Relaxed structures: P63/mmc WB2(0001) on I-42m Cu2CdGeTe4(001)

15 cells of WB2(0001) on 3 of Cu2CdGeTe4(001), with [11-20] along [110]; the film is strained by +0.3% and −3.5% in the plane and +1.1% along its normal. The learned potential PET-MAD placed the film on the substrate, for up to three pairs of terminations. DFT then relaxed up to 6 Å on each side of the interface, with the rest of the substrate held and the rest of the film rigid, and the same atoms of each slab alone.

The interface (120 B, 12 Cd, 24 Cu, 12 Ge, 48 Te and 60 W atoms), relaxed in r2SCAN+rVV10:
276
Lattice="6.1527 6.1527 0 -12.3054 6.1527 0 0 0 50.4" pbc="T T F"
Te -1.225 1.585 7.235
Te -4.889 4.595 7.236
Te 1.264 4.595 7.236
Cu -9.226 6.184 7.194
Cu -3.073 6.184 7.194
Cu 3.08 6.184 7.194
Te -7.378 7.737 7.235
Te -1.225 7.737 7.235
Te -4.889 10.747 7.236
Cd -3.078 3.067 8.809
Cd -9.231 9.22 8.809
Cd -3.078 9.22 8.809
Ge -6.156 6.15 8.925
Ge -0.003 6.15 8.925
Ge 6.15 6.15 8.925
Te -7.631 4.692 10.533
Te -1.478 4.692 10.533
Te 4.674 4.692 10.533
Te -10.835 7.609 10.535
Te -4.682 7.609 10.535
Te 1.471 7.609 10.535
Cu -6.153 3.076 11.867
Cu 0 3.076 11.867
Cu -9.229 6.153 11.867
Cu -3.076 6.153 11.867
Cu 3.076 6.153 11.867
Cu -6.153 9.229 11.867
Te -1.626 1.626 13.208
Te -4.527 4.527 13.208
Te 1.626 4.527 13.208
Te -7.779 7.779 13.208
Te -1.626 7.779 13.208
Te -4.527 10.679 13.208
Cd 0 0 14.852
Ge -3.076 3.076 14.852
Ge 3.076 3.076 14.852
Cd -6.153 6.153 14.852
Cd 0 6.153 14.852
Ge -3.076 9.229 14.852
Te 1.626 1.626 16.496
Te -7.779 4.527 16.496
Te -1.626 4.527 16.496
Te 4.527 4.527 16.496
Te -4.527 7.779 16.496
Te 1.626 7.779 16.496
Cu -6.153 3.076 17.837
Cu 0 3.076 17.837
Cu -9.229 6.153 17.837
Cu -3.076 6.153 17.837
Cu 3.076 6.153 17.837
Cu -6.153 9.229 17.837
Te -1.45 1.45 19.177
Te -4.702 4.702 19.177
Te 1.45 4.702 19.177
Te -7.603 7.603 19.177
Te -1.45 7.603 19.177
Te -4.702 10.855 19.177
Ge 0 0 20.821
Cd -3.076 3.076 20.821
Cd 3.076 3.076 20.821
Ge -6.153 6.153 20.821
Ge 0 6.153 20.821
Cd -3.076 9.229 20.821
Te 1.45 1.45 22.465
Te -7.603 4.702 22.465
Te -1.45 4.702 22.465
Te 4.702 4.702 22.465
Te -4.702 7.603 22.465
Te 1.45 7.603 22.465
Cu -6.153 3.076 23.805
Cu 0 3.076 23.805
Cu -9.229 6.153 23.805
Cu -3.076 6.153 23.805
Cu 3.076 6.153 23.805
Cu -6.153 9.229 23.805
Te -4.547 4.516 25.112
Te 1.62 4.561 25.089
Te -7.772 7.768 25.144
Te -1.621 7.787 25.098
Te -4.626 10.805 25.188
Te -1.561 1.435 25.415
Cd -5.194 7.097 26.306
Ge -3.301 9.138 26.632
Ge 2.951 2.993 26.674
Cd -0.075 6.134 26.725
Ge -2.924 3.265 26.82
Cd 5.112 6.636 28.245
Te 1.885 7.305 28.55
Te -0.426 3.596 28.643
Te -6.285 5.119 28.625
Te -2.767 6.117 28.62
Te -9.476 6.203 28.626
Cu -4.319 8.289 28.619
Te -6.731 9.735 28.587
Cu -2.186 9.533 28.733
Cu 2.171 2.749 28.811
W -1.009 1.95 30.848
W -3.893 2.802 30.848
W -6.76 3.566 30.839
W -1.817 4.81 30.817
W -4.651 5.704 30.79
W 3.058 6.097 30.811
W -7.59 6.489 30.767
W 0.225 6.917 30.848
W -2.638 7.784 30.802
W -8.416 9.346 30.835
W -3.525 10.542 30.817
W -6.379 11.431 30.82
W 1.115 4.053 30.859
W -10.514 7.298 30.864
W -5.581 8.58 30.861
B -2.689 1.602 32.34
B -0.612 3.638 32.349
B -3.501 4.476 32.344
B 4.278 4.875 32.331
B -6.372 5.285 32.307
B -9.263 6.102 32.316
B -1.452 6.519 32.339
B -4.329 7.353 32.337
B 0.168 0.776 32.387
B 2.23 2.812 32.377
B 1.419 5.716 32.362
B -7.217 8.147 32.354
B 0.607 8.564 32.358
B -2.275 9.41 32.362
B -5.172 10.213 32.357
B -7.601 6.484 32.948
B -1.03 1.991 32.98
B -3.897 2.818 32.969
B -6.771 3.64 32.978
B 1.028 4.039 32.995
B -1.843 4.862 32.979
B -4.712 5.692 32.951
B 3.078 6.095 32.966
B 0.199 6.909 32.972
B -10.47 7.314 32.996
B -2.669 7.728 32.973
B -5.55 8.543 32.989
B -8.415 9.367 32.972
B -3.497 10.603 32.962
B -6.38 11.418 32.977
W 0.174 0.77 34.606
W -2.69 1.603 34.596
W 2.233 2.827 34.605
W -0.642 3.656 34.589
W -3.508 4.48 34.585
W 4.279 4.877 34.591
W -6.388 5.306 34.566
W 1.413 5.707 34.593
W -9.248 6.107 34.583
W -1.464 6.518 34.584
W -4.321 7.336 34.586
W -7.209 8.154 34.588
W 0.599 8.568 34.604
W -2.283 9.395 34.587
W -5.156 10.216 34.592
B -1.053 2.014 36.21
B 0.594 2.417 36.211
B -3.924 2.834 36.21
B -2.277 3.238 36.211
B -6.795 3.654 36.21
B -5.149 4.058 36.211
B 0.998 4.064 36.21
B 2.645 4.468 36.211
B -8.02 4.878 36.211
B -1.873 4.885 36.21
B -0.227 5.289 36.211
B -10.891 5.699 36.211
B -4.745 5.705 36.21
B -3.098 6.109 36.211
B 3.049 6.115 36.21
B -7.616 6.526 36.21
B 4.696 6.519 36.211
B -5.969 6.929 36.211
B 0.178 6.936 36.21
B -10.487 7.346 36.21
B 1.824 7.34 36.211
B -8.84 7.75 36.211
B -2.694 7.756 36.21
B -1.047 8.16 36.211
B -5.565 8.576 36.21
B -3.918 8.98 36.211
B -8.436 9.397 36.21
B -6.789 9.801 36.211
B -3.514 10.627 36.21
B -6.385 11.448 36.21
W 0.184 0.778 37.837
W -2.688 1.598 37.837
W 2.235 2.829 37.837
W -0.637 3.649 37.837
W -3.508 4.469 37.837
W 4.286 4.879 37.837
W -6.379 5.29 37.837
W 1.414 5.7 37.837
W -9.25 6.11 37.837
W -1.457 6.52 37.837
W -4.328 7.34 37.837
W -7.199 8.161 37.837
W 0.594 8.571 37.837
W -2.277 9.391 37.837
W -5.149 10.212 37.837
B -1.033 1.993 39.4
B -3.904 2.814 39.4
B -6.775 3.634 39.4
B 1.018 4.044 39.4
B -1.853 4.865 39.4
B -4.724 5.685 39.4
B 3.069 6.095 39.4
B -7.596 6.505 39.4
B 0.198 6.916 39.4
B -10.467 7.326 39.4
B -2.673 7.736 39.4
B -5.545 8.556 39.4
B -8.416 9.377 39.4
B -3.494 10.607 39.4
B -6.365 11.428 39.4
B 0.183 0.779 40.045
B -2.688 1.6 40.045
B 2.234 2.83 40.045
B -0.637 3.651 40.045
B -3.509 4.471 40.045
B 4.285 4.881 40.045
B -6.38 5.291 40.045
B 1.413 5.702 40.045
B -9.251 6.112 40.045
B -1.458 6.522 40.045
B -4.329 7.342 40.045
B -7.2 8.163 40.045
B 0.593 8.573 40.045
B -2.278 9.393 40.045
B -5.149 10.213 40.045
W -1.03 1.996 41.644
W -3.901 2.817 41.644
W -6.772 3.637 41.644
W 1.021 4.047 41.644
W -1.85 4.868 41.644
W -4.721 5.688 41.644
W 3.072 6.098 41.644
W -7.592 6.508 41.644
W 0.201 6.918 41.644
W -10.464 7.329 41.644
W -2.67 7.739 41.644
W -5.542 8.559 41.644
W -8.413 9.38 41.644
W -3.491 10.61 41.644
W -6.362 11.43 41.644
B 0.609 2.406 43.242
B -2.263 3.226 43.242
B -5.134 4.047 43.242
B 2.66 4.457 43.242
B -8.005 4.867 43.242
B -0.212 5.277 43.242
B -10.876 5.687 43.242
B -3.083 6.098 43.242
B 4.71 6.508 43.242
B -5.954 6.918 43.242
B 1.839 7.328 43.242
B -8.825 7.738 43.242
B -1.032 8.148 43.242
B -3.903 8.969 43.242
B -6.775 9.789 43.242
B 0.206 0.757 43.25
B -2.666 1.577 43.25
B 2.256 2.808 43.25
B -0.615 3.628 43.25
B -3.486 4.448 43.25
B 4.307 4.858 43.25
B -6.357 5.269 43.25
B 1.436 5.679 43.25
B -9.229 6.089 43.25
B -1.435 6.499 43.25
B -4.306 7.319 43.25
B -7.178 8.14 43.25
B 0.616 8.55 43.25
B -2.256 9.37 43.25
B -5.127 10.191 43.25

The strained slab of P63/mmc WB2(0001) alone (120 B and 60 W atoms), relaxed in r2SCAN+rVV10:
180
Lattice="6.1527 6.1527 0 -12.3054 6.1527 0 0 0 25.6" pbc="T T F"
W -1.019 1.975 6.584
W -3.89 2.796 6.584
W -6.762 3.616 6.584
W 1.032 4.026 6.584
W -1.839 4.847 6.584
W -4.711 5.667 6.584
W 3.083 6.077 6.584
W -7.582 6.487 6.584
W 0.211 6.897 6.584
W -10.453 7.308 6.584
W -2.66 7.718 6.584
W -5.531 8.538 6.584
W -8.402 9.359 6.584
W -3.48 10.589 6.584
W -6.351 11.409 6.584
B 0.19 0.77 8.089
B -2.681 1.591 8.089
B 2.241 2.821 8.089
B -0.63 3.642 8.089
B -3.501 4.462 8.089
B 4.292 4.872 8.089
B -6.372 5.282 8.089
B 1.421 5.692 8.089
B -9.244 6.103 8.089
B -1.45 6.513 8.089
B -4.322 7.333 8.089
B -7.193 8.154 8.089
B 0.601 8.564 8.089
B -2.271 9.384 8.089
B -5.142 10.204 8.089
B -1.029 1.986 8.713
B -3.9 2.806 8.713
B -6.771 3.626 8.713
B 1.022 4.037 8.713
B -1.849 4.857 8.713
B -4.72 5.677 8.713
B 3.073 6.088 8.713
B -7.591 6.498 8.713
B 0.202 6.908 8.713
B -10.463 7.318 8.713
B -2.669 7.728 8.713
B -5.541 8.549 8.713
B -8.412 9.369 8.713
B -3.49 10.599 8.713
B -6.361 11.42 8.713
W 0.188 0.771 10.332
W -2.683 1.591 10.332
W 2.239 2.822 10.332
W -0.632 3.642 10.332
W -3.504 4.462 10.332
W 4.29 4.872 10.332
W -6.375 5.283 10.332
W 1.418 5.693 10.332
W -9.246 6.103 10.332
W -1.453 6.513 10.332
W -4.324 7.334 10.332
W -7.195 8.154 10.332
W 0.598 8.564 10.332
W -2.273 9.384 10.332
W -5.145 10.205 10.332
B -1.045 2.007 11.951
B 0.601 2.411 11.952
B -3.917 2.827 11.951
B -2.27 3.231 11.952
B -6.788 3.647 11.951
B -5.141 4.051 11.952
B 1.006 4.058 11.951
B 2.652 4.462 11.952
B -8.012 4.872 11.952
B -1.866 4.878 11.951
B -0.219 5.282 11.952
B -10.884 5.692 11.952
B -4.737 5.698 11.951
B -3.09 6.102 11.952
B 3.056 6.109 11.951
B -7.608 6.519 11.951
B 4.703 6.513 11.952
B -5.962 6.923 11.952
B 0.185 6.929 11.951
B -10.479 7.339 11.951
B 1.832 7.333 11.952
B -8.833 7.743 11.952
B -2.686 7.749 11.951
B -1.039 8.153 11.952
B -5.557 8.57 11.951
B -3.911 8.974 11.952
B -8.429 9.39 11.951
B -6.782 9.794 11.952
B -3.506 10.621 11.951
B -6.378 11.441 11.951
W 0.191 0.771 13.579
W -2.68 1.591 13.579
W 2.242 2.822 13.579
W -0.629 3.642 13.579
W -3.5 4.463 13.579
W 4.293 4.873 13.579
W -6.372 5.283 13.579
W 1.422 5.693 13.579
W -9.243 6.103 13.579
W -1.45 6.513 13.579
W -4.321 7.334 13.579
W -7.192 8.154 13.579
W 0.601 8.564 13.579
W -2.27 9.385 13.579
W -5.141 10.205 13.579
B -1.025 1.987 15.141
B -3.897 2.807 15.141
B -6.768 3.627 15.141
B 1.026 4.038 15.141
B -1.846 4.858 15.141
B -4.717 5.678 15.141
B 3.077 6.088 15.141
B -7.588 6.499 15.141
B 0.205 6.909 15.141
B -10.459 7.319 15.141
B -2.666 7.729 15.141
B -5.537 8.55 15.141
B -8.409 9.37 15.141
B -3.486 10.601 15.141
B -6.358 11.421 15.141
B 0.19 0.773 15.787
B -2.681 1.593 15.787
B 2.241 2.824 15.787
B -0.63 3.644 15.787
B -3.501 4.464 15.787
B 4.292 4.875 15.787
B -6.372 5.285 15.787
B 1.421 5.695 15.787
B -9.244 6.105 15.787
B -1.45 6.515 15.787
B -4.322 7.336 15.787
B -7.193 8.156 15.787
B 0.601 8.566 15.787
B -2.271 9.386 15.787
B -5.142 10.207 15.787
W -1.022 1.99 17.385
W -3.893 2.81 17.385
W -6.765 3.63 17.385
W 1.029 4.04 17.385
W -1.842 4.861 17.385
W -4.714 5.681 17.385
W 3.08 6.091 17.385
W -7.585 6.502 17.385
W 0.209 6.912 17.385
W -10.456 7.322 17.385
W -2.663 7.732 17.385
W -5.534 8.553 17.385
W -8.405 9.373 17.385
W -3.483 10.603 17.385
W -6.354 11.424 17.385
B 0.213 0.75 18.991
B -2.658 1.57 18.991
B 0.616 2.399 18.983
B 2.264 2.801 18.991
B -2.255 3.22 18.983
B -0.607 3.621 18.991
B -5.126 4.04 18.983
B -3.479 4.442 18.991
B 2.667 4.45 18.983
B -7.998 4.86 18.983
B 4.315 4.852 18.991
B -6.35 5.262 18.991
B -0.204 5.271 18.983
B -10.869 5.681 18.983
B 1.444 5.672 18.991
B -9.221 6.082 18.991
B -3.075 6.091 18.983
B -1.428 6.492 18.991
B 4.718 6.501 18.983
B -5.947 6.911 18.983
B -4.299 7.313 18.991
B 1.847 7.321 18.983
B -8.818 7.732 18.983
B -7.17 8.133 18.991
B -1.025 8.142 18.983
B 0.623 8.543 18.991
B -3.896 8.962 18.983
B -2.248 9.364 18.991
B -6.767 9.783 18.983
B -5.119 10.184 18.991
